Relaxed structures from a DFT study of the gas-phase oxidative addition Ir(CH2CHCH2)(CO)2 + Si2H6 → Ir(CH2CHCH2)(SiH3)2(CO)2

They can include metastable forms and fragments. Learned potentials proposed many of the starting structures.

A free molecule (5 C, 11 H, 1 Ir, 2 O and 2 Si atoms, singlet), relaxed in ωB97X-D3(BJ):
21
pbc="F F F"
Ir -0.066 -0.186 -0.545
C 1.983 0.653 -1.178
H 2.034 1.612 -1.7
H 2.477 -0.186 -1.674
C 1.815 0.652 0.22
H 1.708 1.609 0.742
C 1.52 -0.57 0.917
H 2.077 -1.473 0.647
H 1.277 -0.492 1.98
C 0.309 -1.919 -1.396
O 0.469 -2.952 -1.843
C -1.289 0.505 -1.823
O -2.047 0.93 -2.563
Si -1.739 -1.285 0.768
H -1.495 -2.756 0.838
H -3.116 -1.113 0.227
H -1.776 -0.809 2.18
Si -0.905 1.622 0.814
H -2.389 1.649 0.943
H -0.511 2.952 0.257
H -0.336 1.558 2.189
